Relaxed structures from a DFT study of a C dangling bond (backed by three C, a C on a Si site of the top layer) near the interface of SiO2 on the polar faces of 4H-SiC (model 4)

They can include metastable forms and reference structures, such as a clean host or a free molecule. Learned potentials proposed many of the starting structures, and made any amorphous part.

A reaction's end (C92H8O62Si118), relaxed in r2SCAN:
280
Lattice="11.0972 0 0 -0.4268 11.089 0 -0.2095 -0.4619 25.8273" pbc="T T T"
C 8.887 4.12 0.64
C 10.214 9.215 0.555
C 1.647 0.392 0.705
C 9.739 1.122 0.714
C 6.715 1.916 0.684
C 0.762 3.327 0.709
C 7.177 9.962 0.682
C 4.182 10.665 0.734
C 3.77 2.574 0.823
C 5.923 4.715 0.805
C 2.948 5.533 0.774
C -0.042 6.278 0.756
C 8.048 7.031 0.784
C 5.073 7.735 0.82
C 2.184 8.559 0.758
Si 6.317 0.151 1.254
Si 0.352 1.606 1.343
Si 8.453 2.371 1.296
Si 10.595 4.568 1.34
Si 1.681 6.786 1.302
Si 9.771 7.519 1.306
Si 0.807 9.746 1.308
Si 8.921 10.459 1.257
Si 3.351 0.841 1.371
Si 2.481 3.816 1.353
Si 7.63 5.304 1.368
Si 4.647 6.005 1.359
Si 6.772 8.237 1.379
Si 5.447 3.056 1.512
Si 3.844 8.97 1.509
C 6.352 0.128 3.191
C 0.366 1.598 3.23
C 8.473 2.349 3.208
C 10.605 4.558 3.232
C 1.665 6.79 3.215
C 9.767 7.524 3.212
C 0.798 9.726 3.209
C 8.914 10.462 3.179
C 3.357 0.846 3.259
C 5.48 3.06 3.344
C 2.492 3.813 3.25
C 7.628 5.294 3.257
C 4.659 6.017 3.259
C 6.779 8.256 3.261
C 3.812 8.986 3.341
Si 9.753 1.105 3.838
Si -0.051 6.291 3.845
Si 10.187 9.239 3.845
Si 7.205 9.986 3.844
Si 1.645 0.363 3.863
Si 6.782 1.833 3.883
Si 3.762 2.573 3.906
Si 0.785 3.325 3.867
Si 8.906 4.062 3.87
Si 5.928 4.798 3.907
Si 2.934 5.542 3.861
Si 8.065 7.025 3.869
Si 5.088 7.743 3.909
Si 2.078 8.499 3.878
Si 4.231 10.727 3.891
C 9.754 1.104 5.737
C 2.932 5.543 5.747
C -0.056 6.284 5.737
C 10.185 9.243 5.737
C 7.204 9.985 5.742
C 1.647 0.366 5.75
C 6.782 1.837 5.77
C 3.777 2.578 5.777
C 0.788 3.321 5.751
C 8.907 4.056 5.757
C 5.928 4.8 5.779
C 8.058 7.02 5.755
C 5.077 7.755 5.779
C 2.073 8.504 5.758
C 4.226 10.725 5.771
Si 8.058 0.61 6.401
Si 5.071 1.354 6.412
Si 2.069 2.095 6.394
Si 10.182 2.825 6.394
Si 7.207 3.563 6.407
Si 4.213 4.307 6.388
Si 1.222 5.047 6.372
Si 9.335 5.783 6.381
Si 6.351 6.525 6.403
Si 3.36 7.269 6.386
Si 0.365 8.01 6.38
Si 8.479 8.75 6.38
Si 5.503 9.488 6.401
Si 2.51 10.231 6.388
Si 10.608 10.967 6.379
C -0.06 -0.116 8.271
C 8.056 0.611 8.298
C 5.072 1.352 8.305
C 2.075 2.105 8.279
C 10.183 2.823 8.298
C 7.207 3.564 8.304
C 4.217 4.301 8.266
C 1.223 5.046 8.258
C 9.328 5.781 8.274
C 6.338 6.525 8.285
C 3.359 7.27 8.27
C 0.364 8.011 8.275
C 8.475 8.748 8.277
C 5.502 9.489 8.298
C 2.512 10.235 8.279
Si 1.653 0.386 8.893
Si 9.755 1.097 8.938
Si 6.776 1.84 8.943
Si 3.786 2.585 8.91
Si 0.794 3.331 8.916
Si 8.913 4.06 8.932
Si 5.914 4.795 8.907
Si 2.94 5.53 8.871
Si -0.058 6.27 8.878
Si 8.041 7.016 8.89
Si 5.063 7.766 8.912
Si 2.083 8.507 8.886
Si 10.18 9.254 8.892
Si 7.208 9.982 8.935
Si 4.218 10.716 8.937
C 2.944 5.522 10.735
C 1.655 0.397 10.76
C 9.747 1.094 10.85
C 6.777 1.84 10.835
C 3.789 2.579 10.785
C 0.79 3.337 10.813
C 8.916 4.064 10.841
C 5.906 4.791 10.787
C -0.055 6.268 10.754
C 8.034 7.012 10.763
C 5.059 7.771 10.81
C 2.082 8.504 10.766
C 10.186 9.257 10.775
C 7.211 9.981 10.843
C 4.218 10.71 10.838
Si 1.667 6.754 11.324
Si 9.758 7.513 11.322
Si 0.368 1.607 11.418
Si 2.519 3.796 11.425
Si 7.602 5.284 11.422
Si 4.632 6.032 11.374
Si 6.776 8.255 11.43
Si 0.811 9.765 11.359
Si 6.35 0.122 11.482
Si 3.363 0.875 11.453
Si 8.477 2.342 11.492
Si 5.475 3.062 11.463
Si 10.625 4.575 11.487
Si 3.764 8.987 11.473
Si 8.915 10.449 11.515
C 9.748 7.507 13.147
C 1.695 6.696 13.17
C 0.853 9.805 13.21
C 0.36 1.613 13.283
C 7.558 5.269 13.316
C 4.61 6.03 13.266
C 6.781 8.244 13.329
C 6.346 0.122 13.39
C 3.408 1.053 13.383
C 8.461 2.353 13.416
C 5.285 2.999 13.399
C 2.668 3.644 13.385
C 10.651 4.598 13.497
C 3.741 8.982 13.452
C 8.927 10.411 13.557
C 3.786 2.566 13.744
Si 2.94 5.449 13.749
Si 8.095 7.01 13.827
Si 1.69 0.432 13.893
Si 5.797 4.744 13.915
Si -0.01 6.457 13.897
Si 5.088 7.718 13.926
Si 1.922 8.438 13.906
Si 10.361 9.099 13.933
Si 9.782 1.111 14.011
Si 6.719 1.865 14.019
Si 0.874 3.283 13.983
Si 8.858 4.101 14.021
Si 4.177 10.775 13.988
Si 7.136 9.943 14.071
C 0.43 7.968 15.155
O 8.443 6.977 15.443
O 1.473 0.444 15.541
O 5.544 4.909 15.547
O 10.041 1.22 15.649
O 6.954 1.888 15.649
O 0.858 3.039 15.634
O 2.632 5.693 15.564
H 1.835 6.28 15.562
O 5.342 7.509 15.554
O 4.247 10.647 15.632
O 8.598 4.341 15.654
O 6.768 9.851 15.704
Si 0.456 1.547 16.189
H 0.38 8.074 16.235
Si 8.451 5.736 16.488
Si 5.598 6.22 16.51
Si 5.449 10.199 16.623
Si 6.745 1.821 17.239
Si 2.901 5.53 17.275
O 7.03 6.012 17.287
O 9.77 5.727 17.419
O 4.301 6.301 17.512
O 6.246 0.34 17.599
O 5.565 2.861 17.593
O 1.427 6.107 17.619
O 0.551 1.475 17.782
O 4.869 9.171 17.765
O 3.217 4.092 17.883
O 8.042 2.002 18.211
Si -0.078 6.208 18.296
O -0.403 7.761 18.61
Si 4.495 3.398 18.654
Si 0.235 0.879 19.242
O 10.492 10.386 19.15
Si 4.581 9.593 19.316
O 3.933 -0.295 19.482
O 3.75 2.256 19.463
O 0.013 5.23 19.597
Si -0.03 8.959 19.639
O 5.373 4.313 19.683
O 1.576 8.981 19.738
O 10.118 1.776 19.848
Si 8.498 1.964 19.78
O 5.959 9.955 20.019
O 1.589 0.927 20.132
Si 3.207 0.951 20.199
O 2.238 6.446 20.235
O 4.02 8.328 20.173
O 7.912 3.377 20.372
Si 2.521 8.005 20.62
O 7.932 0.758 20.72
Si 1.07 5.444 20.791
Si 6.436 3.889 20.854
O 8.272 9.285 20.941
O -0.506 8.502 21.119
Si 7.066 10.338 21.087
O 1.805 4.145 21.419
O 5.802 2.596 21.583
O 8.58 6.756 21.722
O 3.65 1.084 21.762
Si 9.158 8.266 21.813
O 6.547 5.144 21.863
O 0.392 6.179 22.059
O 2.145 8.209 22.197
Si 4.578 2.161 22.522
O 6.56 10.073 22.606
Si 7.492 6.107 22.745
Si 2.453 4.371 22.913
O 3.797 3.515 22.952
Si 1.396 7.031 23.047
O 2.622 5.956 23.302
O 6.634 7.377 23.367
O 9.182 8.561 23.418
Si 6.247 8.945 23.735
O 5.213 1.54 23.883
O 8.239 5.174 23.881
O 4.639 9.034 23.939
O 7.659 2.549 24.041
O 2.968 -0.346 24.135
O 0.999 1.437 24.103
O 10.127 3.26 24.086
O 1.479 3.932 24.096
O -0.023 10.066 24.07
O 0.334 7.478 24.182
Si 10.373 8.688 24.524
Si 8.657 3.732 24.576
Si 1.473 0.008 24.678
Si 0.475 2.847 24.694
Si 6.279 2.276 24.861
Si 3.469 9.628 24.872
O 7.039 9.461 25.053
O 5.748 3.838 25.212
O 2.458 8.327 25.193
H 9.537 0.67 25.441
H 2.776 5.081 25.512
H -0.257 5.797 25.489
H 7.799 6.571 25.521
H 3.624 2.124 25.557
H 4.805 7.278 25.554

A reaction's end (C92H8O62Si118), relaxed in HSE06:
280
Lattice="11.0972 0 0 -0.4268 11.089 0 -0.2095 -0.4619 25.8273" pbc="T T T"
C 10.215 9.211 0.564
C 1.645 0.392 0.73
C 9.737 1.123 0.733
C 6.709 1.917 0.702
C 0.761 3.329 0.727
C 8.883 4.123 0.659
C 7.175 9.961 0.678
C 3.769 2.573 0.847
C 5.921 4.713 0.82
C 2.945 5.533 0.795
C -0.041 6.281 0.777
C 8.047 7.03 0.806
C 5.07 7.735 0.843
C 2.185 8.562 0.776
C 4.18 10.664 0.762
Si 6.317 0.149 1.268
Si 8.449 2.373 1.31
Si 1.682 6.79 1.323
Si 9.77 7.52 1.324
Si 0.805 9.744 1.325
Si 8.918 10.456 1.264
Si 3.349 0.84 1.393
Si 0.35 1.607 1.36
Si 2.478 3.817 1.371
Si 10.593 4.57 1.355
Si 7.626 5.304 1.39
Si 4.646 6.004 1.378
Si 6.771 8.239 1.395
Si 5.445 3.056 1.534
Si 3.842 8.97 1.534
C 6.353 0.127 3.204
C 0.365 1.598 3.246
C 8.472 2.35 3.221
C 10.604 4.558 3.247
C 1.665 6.791 3.233
C 9.767 7.524 3.229
C 0.796 9.724 3.226
C 8.913 10.46 3.188
C 3.356 0.845 3.279
C 2.491 3.812 3.268
C 7.626 5.293 3.276
C 4.658 6.016 3.277
C 6.778 8.257 3.276
C 5.479 3.059 3.365
C 3.812 8.985 3.364
Si 9.751 1.103 3.846
Si 1.643 0.361 3.875
Si 6.783 1.832 3.893
Si 3.761 2.573 3.92
Si 0.784 3.324 3.877
Si 8.906 4.061 3.882
Si 5.928 4.798 3.922
Si 2.934 5.542 3.874
Si -0.051 6.291 3.856
Si 8.064 7.025 3.881
Si 5.088 7.741 3.924
Si 2.077 8.499 3.894
Si 10.185 9.239 3.857
Si 7.205 9.986 3.855
Si 4.232 10.726 3.903
C 9.753 1.102 5.745
C -0.056 6.283 5.747
C 10.185 9.243 5.748
C 1.647 0.364 5.761
C 6.783 1.836 5.78
C 3.778 2.576 5.791
C 0.788 3.32 5.76
C 8.908 4.055 5.768
C 5.929 4.798 5.793
C 2.933 5.542 5.758
C 8.058 7.019 5.768
C 5.078 7.753 5.794
C 2.074 8.502 5.772
C 7.203 9.985 5.752
C 4.227 10.724 5.782
Si 8.058 0.609 6.408
Si 5.074 1.351 6.417
Si 2.067 2.094 6.398
Si 10.184 2.822 6.4
Si 7.208 3.562 6.414
Si 4.213 4.307 6.395
Si 1.222 5.047 6.378
Si 9.336 5.782 6.388
Si 6.351 6.523 6.414
Si 3.36 7.265 6.396
Si 0.365 8.008 6.389
Si 8.479 8.749 6.387
Si 5.503 9.487 6.41
Si 2.511 10.229 6.396
Si 10.608 10.967 6.386
C -0.058 -0.116 8.278
C 8.056 0.61 8.304
C 5.076 1.346 8.309
C 2.073 2.103 8.281
C 10.185 2.82 8.302
C 7.21 3.563 8.309
C 4.218 4.301 8.272
C 1.224 5.045 8.261
C 9.331 5.78 8.278
C 6.338 6.522 8.295
C 3.36 7.264 8.28
C 0.365 8.009 8.281
C 8.475 8.748 8.279
C 5.502 9.487 8.308
C 2.513 10.23 8.284
Si 1.657 0.381 8.891
Si 9.755 1.096 8.939
Si 6.781 1.841 8.942
Si 3.788 2.581 8.895
Si 0.794 3.334 8.916
Si 8.919 4.059 8.934
Si 5.918 4.791 8.911
Si 2.936 5.527 8.879
Si -0.055 6.27 8.884
Si 8.044 7.015 8.891
Si 5.062 7.762 8.92
Si 2.083 8.5 8.892
Si 10.181 9.253 8.893
Si 7.21 9.979 8.938
Si 4.216 10.71 8.939
C 2.94 5.512 10.744
C 1.664 0.393 10.759
C 9.749 1.091 10.845
C 6.782 1.843 10.838
C 3.793 2.575 10.764
C 0.793 3.341 10.811
C 8.925 4.064 10.838
C 5.911 4.784 10.792
C -0.05 6.269 10.754
C 8.038 7.013 10.758
C 5.058 7.764 10.812
C 2.083 8.495 10.768
C 10.186 9.258 10.77
C 7.211 9.981 10.839
C 4.214 10.704 10.845
Si 1.669 6.748 11.347
Si 9.763 7.513 11.32
Si 3.368 0.88 11.43
Si 0.369 1.607 11.407
Si 5.471 3.058 11.441
Si 2.526 3.786 11.41
Si 7.614 5.288 11.411
Si 4.626 6.026 11.39
Si 6.777 8.252 11.427
Si 0.812 9.756 11.352
Si 6.354 0.119 11.479
Si 8.486 2.345 11.488
Si 10.629 4.584 11.493
Si 3.761 8.975 11.48
Si 8.916 10.446 11.517
C 9.756 7.51 13.135
C 1.705 6.693 13.186
C 0.854 9.805 13.192
C 3.408 1.038 13.346
C 0.354 1.612 13.262
C 2.644 3.66 13.31
C 7.574 5.274 13.291
C 4.605 6.029 13.259
C 6.783 8.244 13.316
C 6.352 0.122 13.377
C 8.468 2.359 13.409
C 5.31 3.009 13.356
C 10.659 4.611 13.493
C 3.736 8.975 13.451
C 8.925 10.411 13.541
C 3.782 2.575 13.77
Si 8.106 7.014 13.812
Si 1.673 0.424 13.86
Si 5.819 4.774 13.883
Si 2.939 5.457 13.866
Si 0.009 6.481 13.922
Si 5.091 7.707 13.921
Si 1.905 8.425 13.914
Si 10.357 9.104 13.927
Si 9.784 1.107 13.994
Si 6.734 1.862 14.003
Si 0.867 3.284 13.954
Si 8.872 4.115 14.013
Si 4.191 10.756 13.965
Si 7.137 9.936 14.06
H 3.764 2.59 14.862
C 0.389 8.014 15.133
O 8.442 6.979 15.421
O 1.499 0.447 15.506
O 5.656 4.896 15.511
O 2.812 5.428 15.497
O 5.366 7.498 15.535
O 10.059 1.209 15.624
O 6.922 1.92 15.633
O 0.886 3.017 15.596
O 8.616 4.355 15.636
O 4.241 10.668 15.607
O 6.75 9.857 15.684
Si 0.47 1.537 16.163
H 0.393 8.071 16.214
Si 8.458 5.748 16.478
Si 5.607 6.201 16.49
Si 5.436 10.207 16.607
Si 2.895 5.49 17.105
Si 6.713 1.842 17.229
O 7.042 6.021 17.275
O 9.78 5.748 17.396
O 1.442 6.092 17.524
O 4.302 6.259 17.453
O 6.24 0.351 17.566
O 5.511 2.856 17.569
O 0.563 1.455 17.751
O 4.848 9.199 17.756
O 3.193 4.108 17.892
O 7.998 2.02 18.213
Si -0.024 6.212 18.225
Si 4.465 3.431 18.646
O -0.346 7.768 18.558
O 10.499 10.384 19.128
Si 0.236 0.876 19.216
Si 4.569 9.617 19.311
O 3.93 -0.265 19.479
O 3.75 2.286 19.483
O 0.042 5.251 19.546
Si -0.024 8.954 19.607
O 5.395 4.31 19.665
O 10.104 1.766 19.8
Si 8.486 1.961 19.773
O 1.575 9.006 19.754
O 5.95 9.98 20.008
O 1.582 0.947 20.113
Si 3.2 0.977 20.198
O 2.242 6.468 20.234
O 4.015 8.361 20.179
O 7.913 3.368 20.381
Si 2.519 8.021 20.618
O 7.937 0.755 20.723
Si 6.438 3.893 20.846
Si 1.073 5.462 20.756
O 8.247 9.281 20.95
O 10.563 8.492 21.073
Si 7.051 10.34 21.089
O 1.786 4.161 21.409
O 5.797 2.614 21.591
O 8.574 6.759 21.739
O 3.639 1.103 21.764
Si 9.152 8.267 21.803
O 6.551 5.147 21.857
O 0.38 6.188 22.026
O 2.138 8.21 22.197
Si 4.568 2.183 22.52
O 6.536 10.065 22.607
Si 7.484 6.108 22.75
O 3.781 3.533 22.939
Si 2.429 4.375 22.9
Si 1.377 7.027 23.02
O 2.591 5.953 23.3
O 6.63 7.378 23.378
O 9.199 8.574 23.407
Si 6.239 8.943 23.743
O 5.198 1.573 23.89
O 8.222 5.173 23.894
O 4.635 9.032 23.974
O 0.981 1.429 24.134
O 7.652 2.552 24.072
O 10.118 3.264 24.113
O 1.475 3.914 24.091
O -0.015 10.063 24.095
O 2.968 -0.345 24.169
O 0.334 7.473 24.174
Si 10.379 8.683 24.522
Si 8.648 3.737 24.593
Si 1.472 0.006 24.704
Si 0.468 2.847 24.708
Si 6.267 2.286 24.878
Si 3.463 9.624 24.901
O 7.03 9.451 25.065
O 5.745 3.841 25.248
O 2.45 8.334 25.234
H 9.537 0.675 25.461
H 2.768 5.08 25.533
H -0.25 5.808 25.511
H 7.799 6.561 25.544
H 3.63 2.122 25.583
H 4.798 7.283 25.579

A reaction's end (C92H8O62Si118), relaxed in HSE06:
280
Lattice="11.0972 0 0 -0.4268 11.089 0 -0.2095 -0.4619 25.8273" pbc="T T T"
C 10.214 9.212 0.564
C 1.644 0.391 0.728
C 9.737 1.123 0.731
C 6.711 1.917 0.701
C 0.762 3.329 0.725
C 8.884 4.122 0.66
C 7.174 9.96 0.678
C 3.77 2.572 0.845
C 5.923 4.713 0.819
C 2.945 5.532 0.794
C -0.041 6.28 0.776
C 8.047 7.029 0.805
C 5.07 7.735 0.84
C 2.184 8.562 0.773
C 4.18 10.663 0.758
Si 6.317 0.149 1.267
Si 8.45 2.372 1.311
Si 1.682 6.789 1.323
Si 9.77 7.519 1.324
Si 0.804 9.743 1.325
Si 8.918 10.456 1.264
Si 3.349 0.839 1.392
Si 0.35 1.607 1.359
Si 2.479 3.816 1.371
Si 10.594 4.57 1.355
Si 7.627 5.303 1.391
Si 4.646 6.003 1.377
Si 6.771 8.238 1.394
Si 5.445 3.056 1.533
Si 3.841 8.969 1.531
C 6.352 0.127 3.201
C 0.365 1.597 3.244
C 8.472 2.349 3.22
C 10.604 4.557 3.246
C 1.665 6.79 3.231
C 9.767 7.523 3.227
C 0.796 9.724 3.224
C 8.913 10.459 3.186
C 3.356 0.844 3.276
C 2.491 3.811 3.266
C 7.627 5.293 3.275
C 4.658 6.015 3.274
C 6.778 8.256 3.274
C 5.479 3.058 3.362
C 3.811 8.985 3.361
Si 9.751 1.102 3.845
Si 1.643 0.361 3.874
Si 6.783 1.831 3.893
Si 3.761 2.572 3.919
Si 0.784 3.323 3.877
Si 8.906 4.06 3.882
Si 5.928 4.796 3.921
Si 2.934 5.541 3.873
Si -0.051 6.29 3.856
Si 8.064 7.024 3.88
Si 5.088 7.74 3.921
Si 2.077 8.498 3.892
Si 10.185 9.238 3.856
Si 7.205 9.985 3.854
Si 4.232 10.725 3.902
C 9.753 1.101 5.742
C -0.056 6.282 5.746
C 10.185 9.241 5.745
C 7.204 9.983 5.749
C 1.647 0.363 5.759
C 6.783 1.835 5.778
C 3.777 2.575 5.787
C 0.787 3.319 5.759
C 8.908 4.054 5.766
C 5.929 4.797 5.79
C 2.932 5.541 5.756
C 8.059 7.018 5.765
C 5.077 7.752 5.789
C 2.073 8.501 5.769
C 4.227 10.723 5.78
Si 8.059 0.607 6.407
Si 5.073 1.351 6.417
Si 2.069 2.093 6.398
Si 10.183 2.821 6.399
Si 7.208 3.561 6.414
Si 4.213 4.305 6.394
Si 1.222 5.045 6.378
Si 9.336 5.781 6.388
Si 6.351 6.522 6.411
Si 3.36 7.265 6.393
Si 0.365 8.007 6.387
Si 8.478 8.748 6.385
Si 5.504 9.485 6.407
Si 2.511 10.228 6.394
Si 10.607 10.965 6.382
C -0.06 -0.118 8.272
C 8.057 0.607 8.302
C 5.075 1.347 8.306
C 2.075 2.102 8.279
C 10.184 2.818 8.299
C 7.209 3.561 8.307
C 4.218 4.299 8.268
C 1.224 5.042 8.261
C 9.331 5.778 8.278
C 6.339 6.522 8.289
C 3.36 7.264 8.275
C 0.365 8.008 8.279
C 8.475 8.746 8.278
C 5.503 9.484 8.301
C 2.512 10.23 8.282
Si 1.654 0.382 8.884
Si 9.755 1.094 8.938
Si 6.78 1.839 8.943
Si 3.789 2.583 8.903
Si 0.794 3.329 8.915
Si 8.917 4.056 8.933
Si 5.916 4.792 8.909
Si 2.939 5.525 8.877
Si -0.055 6.267 8.881
Si 8.043 7.013 8.889
Si 5.063 7.76 8.917
Si 2.085 8.499 8.889
Si 10.18 9.251 8.888
Si 7.208 9.978 8.935
Si 4.22 10.711 8.934
C 2.945 5.513 10.737
C 1.657 0.393 10.752
C 6.783 1.838 10.835
C 3.795 2.577 10.771
C 0.791 3.335 10.809
C 8.923 4.061 10.838
C 5.91 4.788 10.784
C -0.048 6.266 10.752
C 8.037 7.011 10.757
C 5.058 7.763 10.811
C 2.084 8.495 10.767
C 10.184 9.255 10.768
C 7.21 9.979 10.84
C 4.222 10.702 10.833
C 9.748 1.089 10.852
Si 1.675 6.742 11.342
Si 9.762 7.508 11.315
Si 0.811 9.753 11.338
Si 3.375 0.876 11.42
Si 0.369 1.609 11.398
Si 2.526 3.791 11.425
Si 7.608 5.283 11.41
Si 4.628 6.022 11.389
Si 6.775 8.249 11.426
Si 6.352 0.122 11.475
Si 8.481 2.343 11.49
Si 5.478 3.062 11.459
Si 10.63 4.58 11.487
Si 3.766 8.977 11.474
Si 8.912 10.441 11.511
C 9.758 7.508 13.131
C 1.712 6.687 13.182
C 0.854 9.805 13.191
C 0.368 1.612 13.286
C 2.671 3.64 13.343
C 7.574 5.269 13.292
C 4.609 6.021 13.262
C 6.782 8.242 13.319
C 6.343 0.128 13.383
C 3.426 1.069 13.356
C 8.474 2.353 13.421
C 5.29 3.002 13.381
C 3.739 8.977 13.449
C 10.664 4.608 13.488
C 8.919 10.405 13.544
Si 1.72 0.432 13.728
C 3.789 2.569 13.726
Si 8.104 7.009 13.807
Si 0.895 3.309 13.949
Si 5.814 4.752 13.895
Si 2.946 5.439 13.874
Si 0.015 6.478 13.91
Si 5.09 7.698 13.922
Si 1.916 8.415 13.904
Si 10.35 9.098 13.924
Si 9.785 1.094 13.979
Si 6.716 1.878 14.013
Si 8.874 4.116 14.01
Si 4.177 10.766 13.955
Si 7.119 9.939 14.058
C 0.393 8.017 15.127
O 8.451 6.982 15.418
O 5.673 4.911 15.523
O 2.822 5.478 15.508
O 5.36 7.507 15.541
O 1.587 0.504 15.552
O 10.11 1.131 15.627
O 6.947 1.904 15.645
O 0.853 3.055 15.616
O 8.633 4.357 15.639
O 4.167 10.677 15.619
O 6.701 9.874 15.683
H 2.453 0.429 15.99
Si 0.421 1.63 16.212
H 0.398 8.057 16.209
Si 8.467 5.754 16.476
Si 5.618 6.211 16.495
Si 5.391 10.22 16.607
Si 2.91 5.51 17.11
Si 6.702 1.845 17.231
O 7.058 6.038 17.282
O 9.793 5.754 17.392
O 1.455 6.115 17.536
O 4.322 6.265 17.475
O 6.173 0.37 17.566
O 5.538 2.891 17.592
O 0.605 1.453 17.772
O 4.813 9.208 17.759
O 3.189 4.123 17.898
O 8.001 1.976 18.209
Si -0.016 6.22 18.226
Si 4.465 3.45 18.648
O -0.35 7.775 18.565
O 10.511 10.392 19.132
Si 0.238 0.879 19.25
Si 4.56 9.628 19.317
O 3.912 -0.259 19.478
O 3.746 2.286 19.463
O 0.052 5.255 19.544
Si -0.023 8.954 19.618
O 5.374 4.325 19.687
O 10.103 1.778 19.792
Si 8.477 1.955 19.771
O 1.576 9.006 19.76
O 5.946 10.005 19.999
O 1.584 0.96 20.137
Si 3.206 0.991 20.207
O 2.253 6.473 20.241
O 4.018 8.377 20.197
O 7.903 3.369 20.358
Si 2.522 8.024 20.63
O 7.952 0.752 20.735
Si 6.435 3.897 20.846
Si 1.08 5.465 20.758
O 8.236 9.271 20.943
O 10.559 8.506 21.083
Si 7.048 10.339 21.09
O 1.791 4.163 21.41
O 5.808 2.61 21.588
O 8.579 6.758 21.744
O 3.647 1.117 21.767
Si 9.146 8.27 21.808
O 6.56 5.145 21.86
O 0.382 6.193 22.023
O 2.134 8.215 22.205
Si 4.579 2.193 22.525
O 6.53 10.062 22.604
Si 7.489 6.108 22.756
O 3.797 3.549 22.931
Si 2.435 4.377 22.901
Si 1.373 7.029 23.025
O 2.586 5.955 23.304
O 6.629 7.377 23.377
O 9.191 8.582 23.409
Si 6.235 8.941 23.744
O 5.204 1.578 23.892
O 8.226 5.175 23.898
O 4.63 9.029 23.969
O 0.972 1.424 24.131
O 7.658 2.553 24.07
O 10.124 3.274 24.11
O 1.489 3.902 24.091
O -0.013 10.059 24.091
O 2.967 -0.343 24.166
O 0.322 7.47 24.173
Si 10.374 8.685 24.525
Si 8.652 3.738 24.596
Si 1.47 0.005 24.703
Si 0.47 2.845 24.708
Si 6.275 2.288 24.881
Si 3.46 9.624 24.899
O 7.025 9.452 25.063
O 5.751 3.842 25.246
O 2.444 8.335 25.229
H 9.537 0.675 25.46
H 2.768 5.079 25.531
H -0.251 5.806 25.51
H 7.799 6.559 25.543
H 3.63 2.121 25.58
H 4.798 7.282 25.576
